Relaxed structures from a DFT study of Mn on Ni's site at the 1/2⟨110⟩ edge dislocation in Ni (Fm-3m)

They can include metastable forms and reference structures, such as a clean host or a free molecule. Learned potentials proposed many of the starting structures, and made any amorphous part.

The defect in the dipole's cell (MnNi743, net moment 471.9 μB), relaxed in RPBE with the first 504 atoms held:
744
Lattice="39.1815 0 0 0.065 24.6281 2.177 0 0 8.7077" pbc="T T T"
Ni 5.108 1.244 0.644
Ni 7.734 1.296 0.631
Ni 10.379 1.299 0.629
Ni 13.014 1.258 0.639
Ni 28.683 6.847 0.636
Ni 23.668 6.92 0.636
Ni 26.174 6.865 0.636
Ni 31.193 6.863 0.636
Ni 33.701 6.915 0.635
Ni 21.172 7.009 0.636
Ni 36.202 7.001 0.634
Ni 18.698 7.128 0.649
Ni 38.684 7.111 0.64
Ni 33.866 0.796 0.716
Ni 36.464 0.9 0.699
Ni 39.068 1.021 0.682
Ni 2.495 1.144 0.663
Ni 15.633 1.165 0.658
Ni 1.95 7.242 0.672
Ni 16.267 7.271 0.694
Ni 4.35 7.377 0.751
Ni 13.881 7.39 0.792
Ni 6.726 7.414 0.866
Ni 9.112 7.386 0.933
Ni 11.504 7.396 0.901
Ni 17.029 3.124 1.344
Ni 3.725 3.226 1.322
Ni 14.4 3.247 1.309
Ni 6.372 3.305 1.284
Ni 9.052 3.316 1.261
Ni 11.738 3.307 1.273
Ni 32.53 2.794 1.404
Ni 35.106 2.874 1.392
Ni 37.691 2.981 1.375
Ni 1.107 3.103 1.352
Ni 24.971 8.947 1.364
Ni 27.45 8.913 1.356
Ni 29.931 8.911 1.356
Ni 32.411 8.943 1.363
Ni 22.498 9.021 1.375
Ni 34.887 9.013 1.372
Ni 20.04 9.131 1.393
Ni 37.35 9.117 1.386
Ni 0.614 9.246 1.412
Ni 17.6 9.268 1.424
Ni 34.765 15.207 1.408
Ni 3.046 9.382 1.454
Ni 15.171 9.404 1.471
Ni 5.475 9.473 1.51
Ni 12.743 9.474 1.529
Ni 37.196 15.342 1.452
Ni 0.458 15.472 1.48
Ni 2.919 15.581 1.495
Ni 15.308 15.595 1.495
Ni 5.393 15.655 1.505
Ni 7.874 15.692 1.512
Ni 10.355 15.694 1.513
Ni 12.835 15.663 1.506
Ni 7.901 9.487 1.557
Ni 10.321 9.48 1.565
Ni 7.706 5.32 1.839
Ni 10.4 5.315 1.826
Ni 4.979 5.29 1.928
Ni 13.115 5.297 1.888
Ni 18.449 5.08 2.047
Ni 2.304 5.186 2.016
Ni 15.824 5.208 1.991
Ni 26.131 4.813 2.101
Ni 28.675 4.793 2.104
Ni 31.219 4.811 2.102
Ni 23.583 4.872 2.093
Ni 33.765 4.868 2.095
Ni 21.026 4.964 2.076
Ni 36.318 4.956 2.081
Ni 38.884 5.065 2.058
Ni 31.156 10.986 2.083
Ni 33.618 11.035 2.101
Ni 36.073 11.129 2.122
Ni 38.519 11.255 2.146
Ni 6.521 23.87 2.143
Ni 9.123 23.899 2.14
Ni 11.729 23.88 2.143
Ni 1.777 11.389 2.175
Ni 16.441 11.41 2.183
Ni 4.22 11.498 2.208
Ni 13.998 11.509 2.219
Ni 6.668 11.551 2.242
Ni 35.863 17.345 2.189
Ni 38.304 17.478 2.225
Ni 1.602 17.592 2.234
Ni 4.101 17.68 2.233
Ni 6.608 17.737 2.232
Ni 11.627 17.743 2.233
Ni 14.134 17.693 2.233
Ni 9.118 17.758 2.233
Ni 35.293 23.446 2.207
Ni 37.903 23.568 2.189
Ni 1.325 23.69 2.171
Ni 3.924 23.797 2.155
Ni 14.329 23.814 2.152
Ni 9.111 11.559 2.261
Ni 11.552 11.55 2.251
Ni 1.19 1.083 2.85
Ni 3.801 1.199 2.83
Ni 14.324 1.217 2.825
Ni 6.419 1.277 2.813
Ni 9.055 1.302 2.806
Ni 11.7 1.285 2.81
Ni 29.938 6.85 2.813
Ni 24.92 6.888 2.813
Ni 27.428 6.852 2.813
Ni 32.447 6.885 2.813
Ni 22.418 6.961 2.812
Ni 34.953 6.954 2.812
Ni 19.931 7.065 2.817
Ni 37.446 7.053 2.812
Ni 0.732 7.174 2.829
Ni 17.476 7.196 2.843
Ni 34.812 13.142 2.85
Ni 35.164 0.845 2.885
Ni 37.765 0.959 2.868
Ni 3.156 7.313 2.882
Ni 15.07 7.342 2.914
Ni 37.253 13.266 2.881
Ni 0.512 13.399 2.909
Ni 2.961 13.516 2.931
Ni 15.26 13.531 2.935
Ni 5.305 19.762 2.947
Ni 7.85 19.805 2.942
Ni 10.393 19.809 2.942
Ni 12.938 19.773 2.947
Ni 5.539 7.412 2.986
Ni 12.693 7.405 3.028
Ni 5.42 13.593 2.951
Ni 7.882 13.627 2.967
Ni 10.342 13.628 2.97
Ni 12.802 13.6 2.956
Ni 36.792 19.465 3.01
Ni 0.195 19.583 2.977
Ni 2.755 19.685 2.958
Ni 7.917 7.398 3.088
Ni 10.31 7.385 3.107
Ni 7.709 3.316 3.446
Ni 10.396 3.313 3.439
Ni 38.988 3.041 3.541
Ni 18.335 3.058 3.535
Ni 2.413 3.166 3.515
Ni 15.718 3.189 3.505
Ni 5.044 3.275 3.48
Ni 13.074 3.287 3.467
Ni 26.21 8.926 3.536
Ni 28.69 8.908 3.532
Ni 31.171 8.923 3.536
Ni 23.733 8.979 3.546
Ni 33.65 8.973 3.544
Ni 31.243 2.767 3.585
Ni 33.817 2.83 3.576
Ni 36.397 2.925 3.561
Ni 21.267 9.072 3.56
Ni 36.121 9.061 3.555
Ni 18.818 9.197 3.583
Ni 38.576 9.179 3.574
Ni 1.832 9.315 3.608
Ni 16.385 9.34 3.623
Ni 35.98 15.273 3.609
Ni 38.416 15.409 3.645
Ni 3.975 21.765 3.647
Ni 6.55 21.832 3.638
Ni 11.697 21.841 3.638
Ni 14.274 21.78 3.647
Ni 9.123 21.859 3.636
Ni 4.26 9.437 3.658
Ni 13.957 9.45 3.677
Ni 6.689 9.487 3.714
Ni 9.111 9.482 3.743
Ni 11.531 9.481 3.729
Ni 1.686 15.53 3.666
Ni 4.155 15.623 3.677
Ni 14.072 15.634 3.678
Ni 6.633 15.678 3.686
Ni 9.115 15.697 3.69
Ni 11.595 15.683 3.687
Ni 35.373 21.423 3.711
Ni 37.983 21.548 3.684
Ni 1.394 21.666 3.663
Ni 9.055 5.318 4.001
Ni 11.751 5.312 4.023
Ni 6.346 5.315 4.052
Ni 14.48 5.262 4.12
Ni 19.742 5.019 4.241
Ni 37.598 5.008 4.248
Ni 0.997 5.125 4.218
Ni 17.145 5.144 4.201
Ni 3.63 5.245 4.156
Ni 24.858 4.838 4.275
Ni 27.404 4.798 4.28
Ni 29.947 4.797 4.28
Ni 32.491 4.835 4.277
Ni 22.306 4.915 4.263
Ni 35.04 4.909 4.266
Ni 32.387 11.005 4.269
Ni 34.847 11.077 4.288
Ni 37.297 11.19 4.31
Ni 0.557 11.322 4.337
Ni 17.661 11.343 4.344
Ni 34.66 17.274 4.329
Ni 2.625 23.747 4.339
Ni 5.222 23.839 4.325
Ni 15.63 23.765 4.337
Ni 7.821 23.89 4.318
Ni 10.426 23.895 4.318
Ni 13.029 23.852 4.323
Ni 2.998 11.449 4.368
Ni 5.444 11.532 4.402
Ni 12.774 11.536 4.413
Ni 15.22 11.467 4.377
Ni 7.89 11.559 4.431
Ni 10.331 11.557 4.436
Ni 37.078 17.414 4.389
Ni 0.359 17.538 4.409
Ni 2.849 17.64 4.411
Ni 5.354 17.713 4.409
Ni 12.881 17.723 4.41
Ni 7.863 17.752 4.409
Ni 10.373 17.755 4.41
Ni 33.986 23.393 4.394
Ni 36.598 23.506 4.375
Ni 39.206 23.63 4.357
Ni 39.068 1.021 5.036
Ni 2.495 1.144 5.017
Ni 5.109 1.244 4.998
Ni 15.633 1.165 5.012
Ni 7.734 1.296 4.985
Ni 10.379 1.299 4.983
Ni 13.014 1.258 4.993
Ni 28.683 6.847 4.99
Ni 23.668 6.92 4.989
Ni 26.174 6.865 4.99
Ni 31.193 6.863 4.99
Ni 33.701 6.915 4.989
Ni 21.172 7.009 4.99
Ni 36.202 7.001 4.988
Ni 18.698 7.128 5.003
Ni 38.684 7.111 4.994
Ni 1.95 7.242 5.026
Ni 16.267 7.271 5.048
Ni 33.589 13.097 5.01
Ni 36.033 13.2 5.043
Ni 33.866 0.796 5.069
Ni 36.464 0.9 5.053
Ni 4.35 7.376 5.105
Ni 13.881 7.39 5.146
Ni 38.473 13.333 5.073
Ni 1.735 13.461 5.097
Ni 4.189 13.56 5.118
Ni 6.651 13.615 5.137
Ni 9.112 13.63 5.148
Ni 11.572 13.618 5.142
Ni 14.032 13.571 5.123
Ni 1.477 19.636 5.143
Ni 4.031 19.727 5.128
Ni 14.212 19.741 5.128
Ni 6.578 19.788 5.12
Ni 9.122 19.812 5.119
Ni 11.665 19.796 5.121
Ni 6.726 7.414 5.22
Ni 35.48 19.403 5.214
Ni 38.089 19.525 5.168
Ni 9.112 7.386 5.287
Ni 11.504 7.395 5.255
Ni 6.372 3.305 5.638
Ni 9.051 3.316 5.615
Ni 11.738 3.307 5.626
Ni 35.106 2.874 5.746
Ni 37.691 2.981 5.728
Ni 1.107 3.103 5.706
Ni 17.029 3.124 5.698
Ni 3.725 3.226 5.675
Ni 14.4 3.247 5.663
Ni 24.971 8.947 5.717
Ni 27.45 8.913 5.71
Ni 29.931 8.911 5.71
Ni 32.411 8.943 5.716
Ni 22.498 9.021 5.729
Ni 34.887 9.013 5.726
Ni 20.04 9.131 5.746
Ni 37.35 9.117 5.739
Ni 32.53 2.794 5.758
Ni 0.614 9.246 5.765
Ni 17.6 9.268 5.778
Ni 3.046 9.382 5.808
Ni 15.171 9.404 5.825
Ni 34.765 15.207 5.761
Ni 37.196 15.342 5.806
Ni 0.458 15.472 5.834
Ni 2.919 15.581 5.849
Ni 15.308 15.595 5.849
Ni 0.1 21.609 5.85
Ni 2.686 21.719 5.832
Ni 5.263 21.803 5.819
Ni 12.985 21.815 5.818
Ni 7.837 21.851 5.813
Ni 10.41 21.855 5.814
Ni 5.475 9.473 5.864
Ni 7.901 9.487 5.911
Ni 10.321 9.48 5.919
Ni 12.743 9.474 5.883
Ni 5.393 15.655 5.858
Ni 7.874 15.692 5.866
Ni 10.355 15.694 5.867
Ni 12.835 15.663 5.86
Ni 36.681 21.485 5.874
Ni 7.706 5.32 6.193
Ni 10.4 5.315 6.18
Ni 13.115 5.297 6.241
Ni 15.824 5.208 6.345
Ni 4.98 5.29 6.282
Ni 23.583 4.872 6.447
Ni 33.765 4.868 6.449
Ni 21.026 4.964 6.43
Ni 36.318 4.956 6.435
Ni 18.449 5.08 6.401
Ni 38.884 5.065 6.412
Ni 2.304 5.186 6.37
Ni 31.156 10.986 6.437
Ni 26.131 4.813 6.455
Ni 28.675 4.793 6.458
Ni 31.219 4.811 6.456
Ni 33.618 11.035 6.455
Ni 36.073 11.129 6.476
Ni 38.519 11.255 6.5
Ni 1.777 11.389 6.529
Ni 16.441 11.41 6.537
Ni 35.863 17.345 6.543
Ni 37.903 23.568 6.542
Ni 1.325 23.69 6.525
Ni 3.924 23.797 6.508
Ni 14.329 23.814 6.506
Ni 6.521 23.87 6.497
Ni 9.123 23.899 6.494
Ni 11.729 23.88 6.496
Ni 4.22 11.498 6.562
Ni 13.998 11.509 6.572
Ni 6.668 11.551 6.596
Ni 9.111 11.559 6.614
Ni 11.552 11.55 6.605
Ni 38.304 17.478 6.579
Ni 1.602 17.592 6.588
Ni 4.101 17.68 6.587
Ni 6.608 17.737 6.586
Ni 11.627 17.743 6.587
Ni 14.134 17.693 6.587
Ni 9.118 17.758 6.587
Ni 35.293 23.446 6.561
Ni 35.164 0.845 7.239
Ni 37.765 0.959 7.222
Ni 1.19 1.083 7.204
Ni 3.801 1.199 7.184
Ni 14.324 1.217 7.179
Ni 6.419 1.277 7.167
Ni 9.056 1.302 7.16
Ni 11.699 1.285 7.164
Ni 29.938 6.85 7.167
Ni 24.92 6.888 7.167
Ni 27.428 6.852 7.167
Ni 32.447 6.885 7.167
Ni 22.418 6.961 7.166
Ni 34.953 6.954 7.166
Ni 19.931 7.065 7.171
Ni 37.446 7.053 7.167
Ni 0.732 7.174 7.183
Ni 17.476 7.196 7.197
Ni 3.156 7.313 7.236
Ni 34.812 13.142 7.204
Ni 37.253 13.266 7.235
Ni 15.07 7.342 7.268
Ni 5.539 7.412 7.34
Ni 0.512 13.399 7.263
Ni 2.961 13.516 7.285
Ni 15.26 13.531 7.289
Ni 5.42 13.593 7.305
Ni 7.882 13.627 7.321
Ni 10.342 13.628 7.324
Ni 12.802 13.6 7.31
Ni 0.195 19.583 7.331
Ni 2.755 19.685 7.312
Ni 5.305 19.762 7.3
Ni 7.85 19.805 7.296
Ni 10.393 19.809 7.296
Ni 12.938 19.773 7.301
Ni 7.917 7.398 7.442
Ni 12.694 7.405 7.382
Ni 36.792 19.465 7.364
Ni 10.31 7.385 7.461
Ni 5.044 3.275 7.834
Ni 7.709 3.316 7.8
Ni 10.396 3.314 7.793
Ni 13.074 3.287 7.821
Ni 31.243 2.767 7.939
Ni 33.817 2.83 7.93
Ni 36.397 2.925 7.915
Ni 38.988 3.041 7.895
Ni 18.335 3.058 7.889
Ni 2.413 3.167 7.869
Ni 15.718 3.19 7.859
Ni 26.21 8.926 7.89
Ni 28.69 8.908 7.886
Ni 31.171 8.923 7.89
Ni 23.733 8.979 7.9
Ni 33.65 8.973 7.898
Ni 21.267 9.072 7.914
Ni 36.121 9.061 7.909
Ni 18.818 9.197 7.937
Ni 38.576 9.179 7.928
Ni 1.832 9.315 7.962
Ni 16.385 9.34 7.977
Ni 4.26 9.437 8.012
Ni 13.957 9.45 8.031
Ni 35.98 15.273 7.963
Ni 38.416 15.409 7.999
Ni 1.686 15.53 8.02
Ni 4.155 15.623 8.031
Ni 14.072 15.634 8.032
Ni 6.633 15.678 8.04
Ni 9.115 15.697 8.045
Ni 11.595 15.683 8.042
Ni 37.984 21.548 8.038
Ni 1.394 21.666 8.017
Ni 3.975 21.765 8.001
Ni 6.55 21.832 7.992
Ni 11.697 21.841 7.992
Ni 14.274 21.78 8.001
Ni 9.123 21.859 7.99
Ni 6.689 9.487 8.068
Ni 9.111 9.482 8.098
Ni 11.531 9.481 8.083
Ni 35.373 21.423 8.065
Ni 6.346 5.315 8.406
Ni 9.054 5.318 8.355
Ni 11.751 5.312 8.377
Ni 3.63 5.245 8.51
Ni 14.48 5.262 8.474
Ni 24.858 4.838 8.629
Ni 27.404 4.798 8.634
Ni 29.947 4.797 8.635
Ni 32.491 4.835 8.631
Ni 22.306 4.915 8.617
Ni 35.04 4.909 8.62
Ni 19.742 5.019 8.595
Ni 37.598 5.008 8.602
Ni 0.997 5.125 8.572
Ni 17.145 5.144 8.556
Ni 32.387 11.005 8.623
Ni 34.847 11.077 8.642
Ni 37.297 11.19 8.664
Ni 0.557 11.322 8.691
Ni 17.661 11.343 8.698
Ni 2.998 11.449 8.722
Ni 15.22 11.467 8.731
Ni 34.66 17.274 8.683
Ni 37.078 17.414 8.743
Ni 33.986 23.393 8.749
Ni 36.598 23.506 8.729
Ni 39.206 23.63 8.711
Ni 2.625 23.747 8.694
Ni 5.222 23.839 8.679
Ni 15.63 23.765 8.691
Ni 7.821 23.89 8.672
Ni 10.426 23.895 8.672
Ni 13.029 23.852 8.677
Ni 5.444 11.532 8.757
Ni 12.774 11.536 8.767
Ni 7.89 11.559 8.785
Ni 10.331 11.557 8.79
Ni 0.359 17.538 8.763
Ni 2.85 17.64 8.765
Ni 5.354 17.713 8.763
Ni 12.881 17.723 8.764
Ni 7.863 17.752 8.763
Ni 10.373 17.755 8.764
Ni 33.589 13.097 9.364
Ni 36.033 13.2 9.397
Ni 38.473 13.333 9.427
Ni 1.735 13.461 9.452
Ni 4.189 13.56 9.472
Ni 6.651 13.615 9.491
Ni 9.112 13.63 9.502
Ni 11.572 13.618 9.496
Ni 14.032 13.571 9.477
Ni 38.089 19.525 9.522
Ni 1.477 19.636 9.497
Ni 4.031 19.727 9.482
Ni 14.212 19.741 9.482
Ni 6.578 19.788 9.475
Ni 9.121 19.812 9.473
Ni 11.665 19.796 9.475
Ni 35.48 19.403 9.569
Ni 36.681 21.485 10.228
Ni 0.1 21.609 10.204
Ni 2.686 21.719 10.186
Ni 5.263 21.803 10.173
Ni 12.985 21.815 10.173
Ni 7.837 21.851 10.168
Ni 10.41 21.855 10.168
Ni 26.06 0.732 0.723
Ni 28.667 0.709 0.728
Ni 31.27 0.73 0.726
Ni 23.46 0.803 0.712
Ni 20.856 0.913 0.697
Ni 18.247 1.04 0.678
Ni 25.069 15.125 1.348
Ni 24.807 2.797 1.402
Ni 27.382 2.752 1.408
Ni 29.956 2.752 1.409
Ni 22.227 2.882 1.389
Ni 19.636 2.995 1.37
Ni 32.336 15.127 1.351
Ni 22.637 15.207 1.404
Ni 20.21 15.356 1.451
Ni 17.768 15.489 1.479
Ni 28.703 17.22 1.933
Ni 26.312 17.209 1.979
Ni 31.091 17.193 1.99
Ni 23.775 11.04 2.103
Ni 26.235 10.989 2.083
Ni 28.695 10.974 2.074
Ni 21.321 11.139 2.126
Ni 23.928 17.19 2.109
Ni 33.467 17.216 2.103
Ni 18.879 11.273 2.152
Ni 21.547 17.357 2.185
Ni 19.108 17.493 2.224
Ni 16.631 17.608 2.232
Ni 27.417 23.319 2.239
Ni 30.055 23.31 2.238
Ni 24.773 23.357 2.222
Ni 32.68 23.352 2.227
Ni 22.146 23.463 2.207
Ni 19.536 23.585 2.187
Ni 16.93 23.71 2.169
Ni 16.94 1.104 2.845
Ni 27.478 13.049 2.788
Ni 29.919 13.045 2.789
Ni 25.034 13.069 2.815
Ni 32.365 13.067 2.815
Ni 27.361 0.711 2.902
Ni 29.969 0.713 2.905
Ni 24.76 0.76 2.894
Ni 32.568 0.758 2.899
Ni 22.16 0.852 2.881
Ni 19.553 0.974 2.865
Ni 22.588 13.147 2.851
Ni 20.149 13.28 2.883
Ni 17.709 13.417 2.911
Ni 20.629 19.479 3.011
Ni 18.045 19.6 2.977
Ni 15.487 19.701 2.958
Ni 23.269 19.346 3.101
Ni 34.15 19.347 3.077
Ni 26.059 19.296 3.216
Ni 28.738 19.289 3.221
Ni 31.433 19.288 3.18
Ni 26.28 15.124 3.499
Ni 28.701 15.122 3.478
Ni 31.122 15.116 3.502
Ni 28.668 2.746 3.585
Ni 23.518 2.835 3.573
Ni 26.095 2.769 3.582
Ni 20.934 2.934 3.557
Ni 23.853 15.151 3.561
Ni 33.551 15.156 3.557
Ni 21.426 15.282 3.607
Ni 18.991 15.425 3.644
Ni 16.54 15.546 3.665
Ni 24.707 21.315 3.734
Ni 32.741 21.321 3.747
Ni 22.059 21.433 3.711
Ni 19.448 21.565 3.684
Ni 16.855 21.684 3.663
Ni 27.4 21.298 3.781
Ni 30.077 21.291 3.779
Ni 27.507 17.217 4.119
Ni 29.9 17.209 4.127
Ni 25.124 17.201 4.208
Ni 32.279 17.189 4.222
Ni 25.004 11.009 4.27
Ni 27.465 10.978 4.253
Ni 29.925 10.976 4.253
Ni 22.547 11.084 4.292
Ni 20.099 11.204 4.315
Ni 22.745 17.274 4.33
Ni 20.333 17.427 4.387
Ni 17.873 17.554 4.407
Ni 15.384 17.654 4.41
Ni 26.086 23.322 4.403
Ni 28.734 23.307 4.418
Ni 31.37 23.324 4.411
Ni 23.463 23.396 4.387
Ni 20.844 23.519 4.374
Ni 18.232 23.649 4.355
Ni 20.858 0.911 5.05
Ni 18.248 1.039 5.032
Ni 28.699 13.044 4.961
Ni 23.81 13.101 5.011
Ni 26.257 13.056 4.975
Ni 31.142 13.05 4.977
Ni 21.368 13.211 5.044
Ni 26.06 0.731 5.076
Ni 28.665 0.705 5.08
Ni 31.269 0.73 5.08
Ni 23.46 0.802 5.066
Ni 18.93 13.35 5.075
Ni 16.486 13.479 5.1
Ni 16.765 19.654 5.143
Ni 21.933 19.412 5.216
Ni 19.332 19.541 5.168
Ni 24.653 19.312 5.319
Ni 32.796 19.306 5.307
Ni 27.404 19.29 5.395
Ni 30.079 19.285 5.387
Ni 22.227 2.881 5.743
Ni 19.637 2.994 5.723
Ni 25.068 15.133 5.703
Ni 27.493 15.121 5.659
Ni 29.912 15.118 5.661
Ni 32.336 15.126 5.705
Ni 24.807 2.797 5.756
Ni 27.382 2.752 5.761
Ni 29.955 2.751 5.763
Ni 22.639 15.213 5.762
Ni 20.21 15.355 5.805
Ni 17.768 15.489 5.833
Ni 18.15 21.627 5.85
Ni 15.563 21.736 5.831
Ni 26.044 21.297 5.933
Ni 31.413 21.297 5.942
Ni 23.381 21.37 5.895
Ni 34.061 21.365 5.905
Ni 20.753 21.5 5.874
Ni 28.735 21.293 5.963
Ni 26.317 17.2 6.326
Ni 28.705 17.218 6.288
Ni 31.092 17.193 6.344
Ni 26.235 10.989 6.437
Ni 28.695 10.973 6.428
Ni 23.94 17.223 6.448
Ni 23.775 11.04 6.457
Ni 21.321 11.14 6.479
Ni 18.879 11.273 6.506
Ni 33.468 17.216 6.457
Ni 21.548 17.354 6.542
Ni 19.538 23.584 6.541
Ni 16.93 23.71 6.523
Ni 19.108 17.494 6.577
Ni 16.631 17.608 6.586
Ni 27.404 23.307 6.588
Ni 30.053 23.309 6.592
Ni 24.773 23.358 6.57
Ni 32.68 23.352 6.581
Ni 22.155 23.454 6.558
Ni 27.48 13.045 7.141
Ni 29.92 13.045 7.142
Ni 24.76 0.762 7.249
Ni 22.159 0.854 7.235
Ni 19.554 0.974 7.218
Ni 16.94 1.104 7.199
Ni 22.587 13.147 7.205
Ni 25.034 13.069 7.168
Ni 32.365 13.067 7.169
Ni 20.148 13.279 7.237
Ni 27.363 0.714 7.256
Ni 29.967 0.712 7.257
Ni 32.568 0.758 7.253
Ni 17.709 13.417 7.265
Ni 18.045 19.6 7.33
Ni 15.486 19.701 7.311
Ni 34.151 19.347 7.431
Ni 23.264 19.354 7.417
Ni 20.628 19.479 7.364
Ni 26.038 19.29 7.526
Ni 31.433 19.288 7.533
Ni 28.736 19.288 7.574
Ni 28.703 15.123 7.832
Ni 28.669 2.747 7.939
Ni 23.518 2.835 7.927
Ni 26.095 2.77 7.937
Ni 20.933 2.936 7.911
Ni 26.286 15.11 7.85
Ni 31.122 15.117 7.856
Ni 23.851 15.155 7.908
Ni 33.551 15.157 7.911
Ni 21.424 15.281 7.961
Ni 18.991 15.425 7.998
Ni 16.54 15.546 8.019
Ni 19.449 21.565 8.038
Ni 16.855 21.684 8.016
Ni 24.709 21.335 8.085
Ni 27.381 21.289 8.132
Ni 30.076 21.29 8.133
Ni 32.741 21.321 8.101
Ni 22.069 21.431 8.065
Ni 27.505 17.221 8.474
Ni 29.9 17.21 8.481
Ni 25.004 11.008 8.624
Ni 27.465 10.977 8.607
Ni 29.925 10.977 8.608
Ni 22.547 11.084 8.645
Ni 25.131 17.168 8.55
Ni 32.279 17.189 8.576
Ni 20.099 11.203 8.669
Ni 22.751 17.28 8.68
Ni 20.335 17.428 8.741
Ni 23.463 23.402 8.744
Ni 20.846 23.518 8.725
Ni 18.233 23.648 8.708
Ni 17.873 17.554 8.761
Ni 15.384 17.654 8.764
Ni 26.087 23.327 8.761
Ni 28.729 23.302 8.767
Ni 31.369 23.324 8.765
Ni 28.699 13.046 9.315
Ni 26.258 13.052 9.33
Ni 31.141 13.051 9.331
Ni 23.81 13.099 9.364
Ni 21.367 13.208 9.398
Ni 18.93 13.35 9.429
Ni 16.486 13.479 9.454
Ni 19.327 19.541 9.521
Ni 16.764 19.654 9.497
Ni 21.925 19.415 9.566
Mn 24.657 19.3 9.677
Ni 27.41 19.294 9.748
Ni 30.085 19.285 9.74
Ni 32.797 19.307 9.661
Ni 27.491 15.124 10.012
Ni 29.911 15.119 10.016
Ni 20.749 21.501 10.227
Ni 18.149 21.628 10.204
Ni 15.562 21.736 10.185
Ni 26.066 21.319 10.303
Ni 28.738 21.294 10.313
Ni 31.414 21.298 10.296
Ni 23.368 21.386 10.263
Ni 34.061 21.366 10.259
